Relaxed point defects in PtGa (P213)

Each is one defect in a periodic cell, named by the atoms that it adds and removes. Nearby atoms may have rearranged, and its site needn't be the most stable one. Unless it was free, the lattice is the bulk crystal's, which may come from another functional.

One Ga vacancy (Ga31Pt32), relaxed in PBEsol:
63
Lattice="9.8057 0 0 0 9.8057 0 0 0 9.8057" pbc="T T T"
Pt 3.148 4.186 0.686
Pt 3.186 9.099 0.714
Pt 8.088 9.087 0.729
Ga 9.034 1.697 0.786
Ga 4.092 1.755 0.84
Pt 8.049 4.178 0.754
Ga 4.135 6.578 0.776
Ga 9.042 6.569 0.773
Pt 1.723 1.723 1.723
Pt 6.621 1.715 1.728
Ga 5.568 4.087 1.719
Pt 1.728 6.621 1.715
Pt 6.62 6.617 1.732
Ga 0.786 9.034 1.697
Ga 5.681 9.026 1.679
Ga 0.84 4.092 1.755
Pt 4.186 0.686 3.148
Pt 9.099 0.714 3.186
Ga 8.104 3.219 3.228
Pt 4.142 5.616 3.177
Pt 9.077 5.616 3.178
Ga 3.228 8.104 3.219
Ga 8.139 8.11 3.219
Ga 1.755 0.84 4.092
Ga 6.578 0.776 4.135
Pt 5.616 3.177 4.142
Ga 1.719 5.568 4.087
Ga 6.553 5.644 4.125
Pt 0.686 3.148 4.186
Pt 0.754 8.049 4.178
Pt 5.648 8.071 4.189
Ga 4.087 1.719 5.568
Pt 3.177 4.142 5.616
Pt 8.071 4.189 5.648
Ga 4.125 6.553 5.644
Pt 3.178 9.077 5.616
Pt 8.085 9.075 5.623
Ga 9.026 1.679 5.681
Ga 9.047 6.578 5.662
Pt 1.715 1.728 6.621
Pt 6.617 1.732 6.62
Ga 0.776 4.135 6.578
Ga 5.644 4.125 6.553
Pt 1.732 6.62 6.617
Pt 6.631 6.631 6.631
Ga 0.773 9.042 6.569
Ga 5.662 9.047 6.578
Pt 4.178 0.754 8.049
Pt 9.087 0.729 8.088
Ga 3.219 3.228 8.104
Ga 8.11 3.219 8.139
Pt 4.189 5.648 8.071
Pt 9.075 5.623 8.085
Ga 3.219 8.139 8.11
Ga 8.126 8.126 8.126
Ga 1.697 0.786 9.034
Ga 6.569 0.773 9.042
Ga 1.679 5.681 9.026
Ga 6.578 5.662 9.047
Pt 0.714 3.186 9.099
Pt 5.616 3.178 9.077
Pt 0.729 8.088 9.087
Pt 5.623 8.085 9.075
